Relaxed structures from a DFT study of RhCl adsorbed on Rh(111) precovered with 6.0 Cl per nm²

They can include metastable forms and reference structures, such as a clean host or a free molecule. Learned potentials proposed many of the starting structures, and made any amorphous part.

A slab (Cl7Rh65), relaxed in rev-vdW-DF2 with the first 32 atoms held:
72
Lattice="10.7803 0 0 -5.3901 9.336 0 0 0 22.5" pbc="T T F"
Rh 0 1.556 6
Rh 2.695 1.556 6
Rh 5.39 1.556 6
Rh 8.085 1.556 6
Rh -1.347 3.89 6
Rh 1.347 3.89 6
Rh 4.043 3.89 6
Rh 6.738 3.89 6
Rh -2.695 6.224 6
Rh 0 6.224 6
Rh 2.695 6.224 6
Rh 5.39 6.224 6
Rh -4.043 8.558 6
Rh -1.348 8.558 6
Rh 1.348 8.558 6
Rh 4.043 8.558 6
Rh 1.347 0.778 8.2
Rh 4.043 0.778 8.2
Rh 6.738 0.778 8.2
Rh 9.433 0.778 8.2
Rh 0 3.112 8.2
Rh 2.695 3.112 8.2
Rh 5.39 3.112 8.2
Rh 8.085 3.112 8.2
Rh -1.347 5.446 8.2
Rh 1.347 5.446 8.2
Rh 4.043 5.446 8.2
Rh 6.738 5.446 8.2
Rh -2.695 7.78 8.2
Rh 0 7.78 8.2
Rh 2.695 7.78 8.2
Rh 5.39 7.78 8.2
Rh -0.005 0.014 10.37
Rh 5.396 0.004 10.368
Rh 1.357 2.339 10.372
Rh 4.038 2.342 10.36
Rh 6.723 2.328 10.384
Rh -1.354 2.352 10.39
Rh 0.005 4.68 10.385
Rh 2.687 4.665 10.411
Rh 5.382 4.681 10.373
Rh 8.079 4.66 10.374
Rh -4.033 6.997 10.367
Rh -1.337 7.016 10.39
Rh 1.33 7.002 10.399
Rh 4.035 7.003 10.354
Rh -2.706 9.33 10.368
Rh 2.706 9.329 10.383
Rh 2.684 1.558 12.522
Rh 5.406 1.558 12.523
Rh 8.087 1.566 12.534
Rh -1.395 3.877 12.539
Rh -2.715 6.239 12.524
Rh 2.714 6.204 12.522
Rh 5.387 6.23 12.522
Rh -1.36 8.549 12.537
Rh -4.035 8.566 12.528
Rh 4.045 8.594 12.531
Rh -0.004 1.574 12.55
Rh 1.38 3.866 12.585
Rh 4.049 3.929 12.577
Rh 6.726 3.891 12.57
Rh 0.031 6.248 12.633
Rh 1.37 8.587 12.613
Cl 3.944 0.716 14.405
Cl -1.529 5.47 14.428
Cl 5.426 7.842 14.416
Cl 0.621 2.652 14.547
Cl 5.417 3.941 14.554
Rh 1.641 6.838 14.619
Cl 1.811 9.132 14.877
Cl 1.928 5.281 16.176

A slab (Cl7Rh65), relaxed in rev-vdW-DF2 with the first 32 atoms held:
72
Lattice="10.7803 0 0 -5.3901 9.336 0 0 0 22.5" pbc="T T F"
Rh 0 1.556 6
Rh 2.695 1.556 6
Rh 5.39 1.556 6
Rh 8.085 1.556 6
Rh -1.347 3.89 6
Rh 1.347 3.89 6
Rh 4.043 3.89 6
Rh 6.738 3.89 6
Rh -2.695 6.224 6
Rh 0 6.224 6
Rh 2.695 6.224 6
Rh 5.39 6.224 6
Rh -4.043 8.558 6
Rh -1.348 8.558 6
Rh 1.348 8.558 6
Rh 4.043 8.558 6
Rh 1.347 0.778 8.2
Rh 4.043 0.778 8.2
Rh 6.738 0.778 8.2
Rh 9.433 0.778 8.2
Rh 0 3.112 8.2
Rh 2.695 3.112 8.2
Rh 5.39 3.112 8.2
Rh 8.085 3.112 8.2
Rh -1.347 5.446 8.2
Rh 1.347 5.446 8.2
Rh 4.043 5.446 8.2
Rh 6.738 5.446 8.2
Rh -2.695 7.78 8.2
Rh 0 7.78 8.2
Rh 2.695 7.78 8.2
Rh 5.39 7.78 8.2
Rh 2.688 0.008 10.376
Rh 8.097 0.002 10.387
Rh 1.346 2.347 10.384
Rh 4.057 2.334 10.372
Rh 6.744 2.345 10.387
Rh 9.413 2.32 10.374
Rh 0 4.661 10.36
Rh 2.689 4.667 10.366
Rh 5.381 4.677 10.403
Rh 8.076 4.671 10.359
Rh -1.357 6.991 10.402
Rh 1.339 7.021 10.374
Rh 4.035 6.995 10.38
Rh 6.731 7.002 10.375
Rh -5.384 9.332 10.387
Rh -0.013 9.333 10.371
Rh 0.076 1.508 12.532
Rh 5.393 1.564 12.525
Rh -1.346 3.938 12.513
Rh -0.018 6.244 12.549
Rh 2.686 6.237 12.533
Rh 1.333 8.553 12.53
Rh 2.716 1.582 12.558
Rh 8.119 1.568 12.607
Rh 1.306 3.873 12.552
Rh 4.057 3.878 12.559
Rh 6.74 3.904 12.552
Rh -2.681 6.182 12.56
Rh 5.335 6.227 12.569
Rh -4.014 8.589 12.561
Rh -1.355 8.551 12.557
Rh 4.056 8.555 12.56
Cl 6.703 0.715 14.427
Rh -0.998 2.489 14.435
Cl 1.282 5.577 14.425
Cl -2.63 8.478 14.547
Cl 3.419 2.763 14.553
Cl 7.262 5.005 14.569
Cl 4.605 7.437 14.563
Cl -0.324 2.649 16.529

A slab (Cl7Rh65), relaxed in rev-vdW-DF2 with the first 32 atoms held:
72
Lattice="10.7803 0 0 -5.3901 9.336 0 0 0 22.5" pbc="T T F"
Rh 0 1.556 6
Rh 2.695 1.556 6
Rh 5.39 1.556 6
Rh 8.085 1.556 6
Rh -1.347 3.89 6
Rh 1.347 3.89 6
Rh 4.043 3.89 6
Rh 6.738 3.89 6
Rh -2.695 6.224 6
Rh 0 6.224 6
Rh 2.695 6.224 6
Rh 5.39 6.224 6
Rh -4.043 8.558 6
Rh -1.348 8.558 6
Rh 1.348 8.558 6
Rh 4.043 8.558 6
Rh 1.347 0.778 8.2
Rh 4.043 0.778 8.2
Rh 6.738 0.778 8.2
Rh 9.433 0.778 8.2
Rh 0 3.112 8.2
Rh 2.695 3.112 8.2
Rh 5.39 3.112 8.2
Rh 8.085 3.112 8.2
Rh -1.347 5.446 8.2
Rh 1.347 5.446 8.2
Rh 4.043 5.446 8.2
Rh 6.738 5.446 8.2
Rh -2.695 7.78 8.2
Rh 0 7.78 8.2
Rh 2.695 7.78 8.2
Rh 5.39 7.78 8.2
Rh 2.695 0.014 10.367
Rh 1.338 2.334 10.366
Rh 4.057 2.327 10.369
Rh 6.75 2.337 10.4
Rh 9.422 2.339 10.359
Rh -2.696 4.685 10.383
Rh 0.014 4.668 10.383
Rh 2.697 4.675 10.354
Rh 5.38 4.663 10.374
Rh -1.347 6.996 10.369
Rh 1.34 7.017 10.401
Rh 4.044 7.014 10.409
Rh 6.729 7.002 10.36
Rh -0.006 9.321 10.389
Rh 2.682 9.329 10.382
Rh 5.392 9.325 10.373
Rh 2.681 1.549 12.527
Rh 0.006 1.57 12.524
Rh 5.386 1.556 12.544
Rh 8.085 1.6 12.541
Rh -1.356 3.899 12.528
Rh 1.326 3.878 12.53
Rh 4.047 3.886 12.526
Rh -2.695 6.21 12.526
Rh 2.721 6.216 12.514
Rh -4.061 8.568 12.531
Rh -1.359 8.573 12.526
Rh 6.736 3.888 12.579
Rh -0.013 6.189 12.62
Rh 5.359 6.205 12.579
Rh 4.06 8.53 12.57
Rh 1.319 8.543 12.661
Cl 9.54 0.846 14.405
Cl 2.646 3.048 14.418
Cl -2.751 7.899 14.404
Cl 6.022 0.545 14.578
Cl 6.015 4.989 14.553
Rh 1.681 6.809 14.627
Cl -0.266 5.581 14.897
Cl 3.258 7.325 16.108

A slab (Cl7Rh65), relaxed in rev-vdW-DF2 with the first 32 atoms held:
72
Lattice="10.7803 0 0 -5.3901 9.336 0 0 0 22.5" pbc="T T F"
Rh 0 1.556 6
Rh 2.695 1.556 6
Rh 5.39 1.556 6
Rh 8.085 1.556 6
Rh -1.347 3.89 6
Rh 1.347 3.89 6
Rh 4.043 3.89 6
Rh 6.738 3.89 6
Rh -2.695 6.224 6
Rh 0 6.224 6
Rh 2.695 6.224 6
Rh 5.39 6.224 6
Rh -4.043 8.558 6
Rh -1.348 8.558 6
Rh 1.348 8.558 6
Rh 4.043 8.558 6
Rh 1.347 0.778 8.2
Rh 4.043 0.778 8.2
Rh 6.738 0.778 8.2
Rh 9.433 0.778 8.2
Rh 0 3.112 8.2
Rh 2.695 3.112 8.2
Rh 5.39 3.112 8.2
Rh 8.085 3.112 8.2
Rh -1.347 5.446 8.2
Rh 1.347 5.446 8.2
Rh 4.043 5.446 8.2
Rh 6.738 5.446 8.2
Rh -2.695 7.78 8.2
Rh 0 7.78 8.2
Rh 2.695 7.78 8.2
Rh 5.39 7.78 8.2
Rh 4.042 2.339 10.347
Rh 5.386 0.011 10.362
Rh 10.767 0.008 10.352
Rh 1.348 2.345 10.403
Rh 6.738 2.332 10.414
Rh 9.419 2.329 10.357
Rh 0.002 4.67 10.391
Rh 2.691 4.663 10.366
Rh 5.385 4.677 10.394
Rh 8.078 4.66 10.354
Rh -1.362 6.995 10.376
Rh 1.343 7.006 10.361
Rh 4.033 6.997 10.378
Rh 6.728 7.004 10.355
Rh -2.703 9.328 10.409
Rh 2.683 9.332 10.417
Rh 0.054 1.527 12.509
Rh -1.343 3.926 12.506
Rh 4.046 3.874 12.543
Rh -0.031 6.215 12.534
Rh 2.693 6.203 12.542
Rh 5.356 6.217 12.53
Rh -1.39 8.549 12.536
Rh 1.35 8.568 12.545
Rh 4.011 8.564 12.538
Rh 2.696 1.542 12.568
Rh 5.386 1.571 12.551
Rh 6.753 3.899 12.552
Rh -2.701 6.204 12.555
Rh -4.038 8.57 12.551
Rh 8.082 1.546 12.664
Rh 1.311 3.873 12.655
Cl -0.063 7.842 14.404
Cl 5.332 7.88 14.414
Cl 4.068 2.189 14.461
Rh -0.86 2.56 14.52
Cl 2.111 5.133 14.549
Cl 7.321 5.086 14.55
Cl 7.994 1.398 15.011
Cl 0.285 2.99 16.375

A slab (Cl7Rh65), relaxed in rev-vdW-DF2 with the first 32 atoms held:
72
Lattice="10.7803 0 0 -5.3901 9.336 0 0 0 22.5" pbc="T T F"
Rh 0 1.556 6
Rh 2.695 1.556 6
Rh 5.39 1.556 6
Rh 8.085 1.556 6
Rh -1.347 3.89 6
Rh 1.347 3.89 6
Rh 4.043 3.89 6
Rh 6.738 3.89 6
Rh -2.695 6.224 6
Rh 0 6.224 6
Rh 2.695 6.224 6
Rh 5.39 6.224 6
Rh -4.043 8.558 6
Rh -1.348 8.558 6
Rh 1.348 8.558 6
Rh 4.043 8.558 6
Rh 1.347 0.778 8.2
Rh 4.043 0.778 8.2
Rh 6.738 0.778 8.2
Rh 9.433 0.778 8.2
Rh 0 3.112 8.2
Rh 2.695 3.112 8.2
Rh 5.39 3.112 8.2
Rh 8.085 3.112 8.2
Rh -1.347 5.446 8.2
Rh 1.347 5.446 8.2
Rh 4.043 5.446 8.2
Rh 6.738 5.446 8.2
Rh -2.695 7.78 8.2
Rh 0 7.78 8.2
Rh 2.695 7.78 8.2
Rh 5.39 7.78 8.2
Rh 5.388 0.002 10.347
Rh 10.767 0.013 10.384
Rh -1.355 2.345 10.403
Rh 1.354 2.332 10.373
Rh 4.043 2.34 10.361
Rh 6.732 2.327 10.399
Rh 0.004 4.668 10.384
Rh 2.686 4.656 10.399
Rh 5.384 4.68 10.372
Rh 8.08 4.655 10.372
Rh -4.035 6.998 10.37
Rh -1.341 7.012 10.387
Rh 1.323 6.988 10.38
Rh 4.03 7.002 10.365
Rh -2.708 9.33 10.371
Rh 2.705 9.331 10.394
Rh 5.407 1.545 12.528
Rh 2.69 1.552 12.527
Rh -1.384 3.882 12.534
Rh -2.704 6.239 12.525
Rh 2.745 6.176 12.534
Rh 5.399 6.23 12.525
Rh -1.351 8.549 12.535
Rh -4.032 8.563 12.536
Rh 1.355 8.632 12.518
Rh 0.015 1.572 12.559
Rh 8.086 1.557 12.596
Rh 1.381 3.875 12.577
Rh 4.046 3.919 12.573
Rh 6.719 3.898 12.568
Rh 0.034 6.253 12.636
Rh 4.006 8.568 12.576
Cl 4.032 0.695 14.414
Cl -1.487 5.471 14.416
Rh 1.693 7.206 14.439
Cl 5.458 7.837 14.427
Cl 0.729 2.695 14.549
Cl 5.388 4 14.546
Cl 8.036 1.323 14.866
Cl 1.567 6.774 16.604
